Relaxed structures from a DFT study of CNC(CH2)NC adsorbed on Ru(0001) precovered with 3.9 CN per nm²

They can include metastable forms and reference structures, such as a clean host or a free molecule. Learned potentials proposed many of the starting structures, and made any amorphous part.

A slab (C8H2N6Ru64), relaxed in rev-vdW-DF2 with the first 32 atoms held:
80
Lattice="10.8425 0 0 -5.4212 9.3898 0 0 0 22.5" pbc="T T F"
Ru 0 1.565 6
Ru 2.711 1.565 6
Ru 5.421 1.565 6
Ru 8.132 1.565 6
Ru -1.355 3.912 6
Ru 1.355 3.912 6
Ru 4.066 3.912 6
Ru 6.777 3.912 6
Ru -2.711 6.26 6
Ru 0 6.26 6
Ru 2.711 6.26 6
Ru 5.421 6.26 6
Ru -4.066 8.607 6
Ru -1.355 8.607 6
Ru 1.355 8.607 6
Ru 4.066 8.607 6
Ru 1.355 0.783 8.138
Ru 4.066 0.783 8.138
Ru 6.777 0.783 8.138
Ru 9.487 0.783 8.138
Ru 0 3.13 8.138
Ru 2.711 3.13 8.138
Ru 5.421 3.13 8.138
Ru 8.132 3.13 8.138
Ru -1.355 5.477 8.138
Ru 1.355 5.477 8.138
Ru 4.066 5.477 8.138
Ru 6.777 5.477 8.138
Ru -2.711 7.825 8.138
Ru 0 7.825 8.138
Ru 2.711 7.825 8.138
Ru 5.421 7.825 8.138
Ru -1.351 3.912 10.249
Ru 4.06 3.907 10.244
Ru -4.069 8.6 10.232
Ru 1.366 8.603 10.239
Ru 2.702 1.549 10.295
Ru 0.01 1.558 10.287
Ru 5.408 1.556 10.269
Ru 8.162 1.58 10.269
Ru 1.363 3.926 10.266
Ru 6.803 3.925 10.273
Ru -2.709 6.239 10.267
Ru 5.436 6.247 10.268
Ru 0.011 6.269 10.266
Ru 2.714 6.26 10.258
Ru -1.365 8.625 10.282
Ru 4.075 8.629 10.284
Ru 6.735 0.717 12.298
Ru 5.342 3.143 12.302
Ru 0.018 3.187 12.328
Ru 2.679 3.168 12.326
Ru -1.345 5.468 12.331
Ru 1.366 5.495 12.338
Ru 4.046 5.475 12.323
Ru -2.719 7.803 12.314
Ru -0.026 7.826 12.333
Ru 2.699 7.824 12.324
Ru 5.405 7.801 12.309
Ru 4.115 0.808 12.437
Ru 9.451 0.774 12.434
Ru 8.166 3.149 12.444
Ru 6.758 5.499 12.466
Ru 1.321 0.781 12.57
C 8.077 1.563 13.684
C 6.763 3.85 13.666
C -4.075 8.603 13.779
C 1.331 2.242 13.858
C 3.105 6.26 13.893
C -0.63 6.836 13.964
N -4.177 7.457 14.241
N 7.035 1.09 14.399
N 5.822 3.217 14.399
N 1.401 3.351 14.367
C 5.851 1.823 14.48
N 2.457 7.051 14.537
C 4.598 1.11 14.618
N -1.1 5.928 14.595
H 4.696 0.107 15.043
H 3.791 1.715 15.04

A slab (C8H2N6Ru64), relaxed in rev-vdW-DF2 with the first 32 atoms held:
80
Lattice="10.8425 0 0 -5.4212 9.3898 0 0 0 22.5" pbc="T T F"
Ru 0 1.565 6
Ru 2.711 1.565 6
Ru 5.421 1.565 6
Ru 8.132 1.565 6
Ru -1.355 3.912 6
Ru 1.355 3.912 6
Ru 4.066 3.912 6
Ru 6.777 3.912 6
Ru -2.711 6.26 6
Ru 0 6.26 6
Ru 2.711 6.26 6
Ru 5.421 6.26 6
Ru -4.066 8.607 6
Ru -1.355 8.607 6
Ru 1.355 8.607 6
Ru 4.066 8.607 6
Ru 1.355 0.783 8.138
Ru 4.066 0.783 8.138
Ru 6.777 0.783 8.138
Ru 9.487 0.783 8.138
Ru 0 3.13 8.138
Ru 2.711 3.13 8.138
Ru 5.421 3.13 8.138
Ru 8.132 3.13 8.138
Ru -1.355 5.477 8.138
Ru 1.355 5.477 8.138
Ru 4.066 5.477 8.138
Ru 6.777 5.477 8.138
Ru -2.711 7.825 8.138
Ru 0 7.825 8.138
Ru 2.711 7.825 8.138
Ru 5.421 7.825 8.138
Ru -1.353 3.908 10.234
Ru -4.049 8.6 10.214
Ru -0.002 1.544 10.271
Ru 2.708 1.55 10.296
Ru 5.408 1.561 10.268
Ru 8.164 1.573 10.272
Ru 1.365 3.924 10.262
Ru 4.056 3.914 10.256
Ru 6.804 3.93 10.267
Ru -2.722 6.252 10.259
Ru 0.004 6.258 10.26
Ru 2.702 6.253 10.254
Ru 5.438 6.262 10.292
Ru -1.361 8.618 10.282
Ru 1.356 8.6 10.256
Ru 4.091 8.623 10.296
Ru 6.747 0.728 12.297
Ru 5.344 3.139 12.3
Ru 0.016 3.166 12.313
Ru 2.678 3.173 12.324
Ru -1.362 5.466 12.335
Ru 1.338 5.49 12.34
Ru 4.006 5.481 12.315
Ru -2.7 7.793 12.33
Ru 0.008 7.828 12.321
Ru 2.695 7.79 12.317
Ru 4.125 0.799 12.424
Ru 9.457 0.789 12.443
Ru 8.162 3.153 12.441
Ru 6.793 5.449 12.429
Ru 5.407 7.819 12.449
Ru 1.335 0.793 12.48
C 8.09 1.577 13.686
C 6.76 3.857 13.683
C 1.356 2.197 13.846
C -4.006 8.601 13.793
C -0.365 6.247 13.873
C 4.236 7.094 13.857
N 7.052 1.087 14.398
N 5.82 3.203 14.4
N 1.401 3.298 14.37
N 3.369 6.442 14.403
C 5.859 1.807 14.477
N 0.282 7.071 14.481
N -3.209 8.011 14.515
C 4.616 1.077 14.607
H 4.721 0.065 15.012
H 3.796 1.664 15.033

A slab (C8H2N6Ru64), relaxed in rev-vdW-DF2 with the first 32 atoms held:
80
Lattice="10.8425 0 0 -5.4212 9.3898 0 0 0 22.5" pbc="T T F"
Ru 0 1.565 6
Ru 2.711 1.565 6
Ru 5.421 1.565 6
Ru 8.132 1.565 6
Ru -1.355 3.912 6
Ru 1.355 3.912 6
Ru 4.066 3.912 6
Ru 6.777 3.912 6
Ru -2.711 6.26 6
Ru 0 6.26 6
Ru 2.711 6.26 6
Ru 5.421 6.26 6
Ru -4.066 8.607 6
Ru -1.355 8.607 6
Ru 1.355 8.607 6
Ru 4.066 8.607 6
Ru 1.355 0.783 8.138
Ru 4.066 0.783 8.138
Ru 6.777 0.783 8.138
Ru 9.487 0.783 8.138
Ru 0 3.13 8.138
Ru 2.711 3.13 8.138
Ru 5.421 3.13 8.138
Ru 8.132 3.13 8.138
Ru -1.355 5.477 8.138
Ru 1.355 5.477 8.138
Ru 4.066 5.477 8.138
Ru 6.777 5.477 8.138
Ru -2.711 7.825 8.138
Ru 0 7.825 8.138
Ru 2.711 7.825 8.138
Ru 5.421 7.825 8.138
Ru 2.703 1.555 10.235
Ru 8.134 1.572 10.221
Ru 0.008 1.564 10.278
Ru 5.449 1.586 10.262
Ru -1.346 3.908 10.264
Ru 1.349 3.894 10.271
Ru 4.089 3.903 10.29
Ru 6.767 3.907 10.263
Ru -0.001 6.247 10.254
Ru -2.711 6.264 10.275
Ru 2.72 6.272 10.28
Ru 5.431 6.271 10.271
Ru -4.055 8.605 10.275
Ru -1.364 8.597 10.263
Ru 1.389 8.616 10.264
Ru 4.049 8.611 10.253
Ru 1.37 0.797 12.339
Ru 4.005 0.791 12.297
Ru 2.706 3.126 12.334
Ru 8.124 3.125 12.338
Ru -1.334 5.476 12.322
Ru 1.373 5.483 12.316
Ru -0.02 7.772 12.295
Ru 6.822 0.812 12.432
Ru 9.508 0.78 12.355
Ru -0.012 3.146 12.37
Ru 5.441 3.124 12.438
Ru 4.052 5.497 12.355
Ru 6.76 5.453 12.351
Ru -2.658 7.843 12.41
Ru 2.725 7.823 12.442
Ru 5.41 7.811 12.359
C 5.423 1.518 13.678
C 1.326 8.638 13.664
C -1.649 3.845 13.839
C 2.693 4.399 13.859
C -0.163 0.932 13.962
C 5.798 6.679 13.956
N -0.728 4.478 14.339
N 2.653 5.537 14.304
N 4.488 0.859 14.391
N 0.305 8.138 14.389
C -0.892 8.853 14.468
N 0.852 1.02 14.603
N 6.223 5.741 14.585
C -2.135 8.122 14.593
H -2.027 7.11 14.997
H -2.964 8.709 15

A slab (C8H2N6Ru64), relaxed in rev-vdW-DF2 with the first 32 atoms held:
80
Lattice="10.8425 0 0 -5.4212 9.3898 0 0 0 22.5" pbc="T T F"
Ru 0 1.565 6
Ru 2.711 1.565 6
Ru 5.421 1.565 6
Ru 8.132 1.565 6
Ru -1.355 3.912 6
Ru 1.355 3.912 6
Ru 4.066 3.912 6
Ru 6.777 3.912 6
Ru -2.711 6.26 6
Ru 0 6.26 6
Ru 2.711 6.26 6
Ru 5.421 6.26 6
Ru -4.066 8.607 6
Ru -1.355 8.607 6
Ru 1.355 8.607 6
Ru 4.066 8.607 6
Ru 1.355 0.783 8.138
Ru 4.066 0.783 8.138
Ru 6.777 0.783 8.138
Ru 9.487 0.783 8.138
Ru 0 3.13 8.138
Ru 2.711 3.13 8.138
Ru 5.421 3.13 8.138
Ru 8.132 3.13 8.138
Ru -1.355 5.477 8.138
Ru 1.355 5.477 8.138
Ru 4.066 5.477 8.138
Ru 6.777 5.477 8.138
Ru -2.711 7.825 8.138
Ru 0 7.825 8.138
Ru 2.711 7.825 8.138
Ru 5.421 7.825 8.138
Ru -1.352 3.923 10.25
Ru 4.063 3.913 10.24
Ru 6.801 3.909 10.237
Ru -4.058 8.59 10.24
Ru 1.357 8.6 10.244
Ru -0.007 1.556 10.281
Ru 2.718 1.553 10.277
Ru 5.401 1.564 10.271
Ru 8.169 1.575 10.267
Ru 1.376 3.926 10.262
Ru -2.722 6.247 10.293
Ru 2.706 6.245 10.278
Ru 5.443 6.235 10.303
Ru 0.007 6.269 10.261
Ru -1.362 8.63 10.268
Ru 4.081 8.62 10.27
Ru 6.742 0.732 12.291
Ru 1.326 0.774 12.348
Ru 0.024 3.158 12.318
Ru 2.689 3.169 12.33
Ru 5.349 3.156 12.309
Ru -1.315 5.457 12.334
Ru 2.723 7.84 12.312
Ru -2.725 7.88 12.344
Ru -0.008 7.862 12.321
Ru 5.387 7.876 12.34
Ru 4.109 0.8 12.434
Ru 8.164 3.166 12.437
Ru 1.317 5.486 12.356
Ru 4.024 5.481 12.36
Ru 9.484 0.774 12.451
Ru 6.787 5.513 12.562
C 8.087 1.592 13.661
C 6.758 3.823 13.678
C -0.019 6.599 13.843
C 1.437 2.027 13.867
C 3.997 6.785 13.853
C -3.582 6.746 14.031
N -0.172 5.49 14.337
N 4.046 7.931 14.288
N 7.071 1.082 14.39
N 1.692 3.083 14.41
N 5.827 3.184 14.414
C 5.871 1.788 14.481
C 4.631 1.054 14.612
N -3.087 7.645 14.655
H 4.732 0.042 15.014
H 3.81 1.635 15.043

A slab (C4N4Ru64), relaxed in rev-vdW-DF2 with the first 32 atoms held:
72
Lattice="10.8425 0 0 -5.4212 9.3898 0 0 0 22.5" pbc="T T F"
Ru 0 1.565 6
Ru 2.711 1.565 6
Ru 5.421 1.565 6
Ru 8.132 1.565 6
Ru -1.355 3.912 6
Ru 1.355 3.912 6
Ru 4.066 3.912 6
Ru 6.777 3.912 6
Ru -2.711 6.26 6
Ru 0 6.26 6
Ru 2.711 6.26 6
Ru 5.421 6.26 6
Ru -4.066 8.607 6
Ru -1.355 8.607 6
Ru 1.355 8.607 6
Ru 4.066 8.607 6
Ru 1.355 0.783 8.138
Ru 4.066 0.783 8.138
Ru 6.777 0.783 8.138
Ru 9.487 0.783 8.138
Ru 0 3.13 8.138
Ru 2.711 3.13 8.138
Ru 5.421 3.13 8.138
Ru 8.132 3.13 8.138
Ru -1.355 5.477 8.138
Ru 1.355 5.477 8.138
Ru 4.066 5.477 8.138
Ru 6.777 5.477 8.138
Ru -2.711 7.825 8.138
Ru 0 7.825 8.138
Ru 2.711 7.825 8.138
Ru 5.421 7.825 8.138
Ru 4.084 3.9 10.246
Ru 6.774 3.891 10.247
Ru -4.054 8.591 10.246
Ru 0.002 1.558 10.285
Ru 2.713 1.56 10.274
Ru 5.424 1.567 10.279
Ru 8.143 1.564 10.281
Ru -1.359 3.912 10.275
Ru 1.375 3.922 10.263
Ru 2.712 6.25 10.28
Ru 5.429 6.237 10.275
Ru -2.709 6.251 10.278
Ru 0.006 6.266 10.259
Ru -1.35 8.624 10.268
Ru 1.356 8.619 10.258
Ru 4.074 8.615 10.261
Ru 1.346 0.777 12.346
Ru 4.106 0.8 12.333
Ru 6.764 0.816 12.327
Ru 9.46 0.807 12.337
Ru 0.003 3.134 12.335
Ru 5.432 3.139 12.323
Ru 8.111 3.129 12.32
Ru 2.722 3.161 12.345
Ru -2.716 7.866 12.347
Ru 2.735 7.887 12.333
Ru 5.391 7.869 12.327
Ru -1.337 5.448 12.351
Ru 1.327 5.475 12.356
Ru 4.065 5.469 12.37
Ru 6.804 5.46 12.388
Ru 0.005 7.912 12.361
C 0.001 6.587 13.819
C 1.511 2.01 13.891
C 4.011 6.785 13.85
C -3.553 6.562 13.972
N -0.086 5.453 14.285
N 4.019 7.936 14.276
N 1.838 3.027 14.461
N -3.138 7.515 14.579
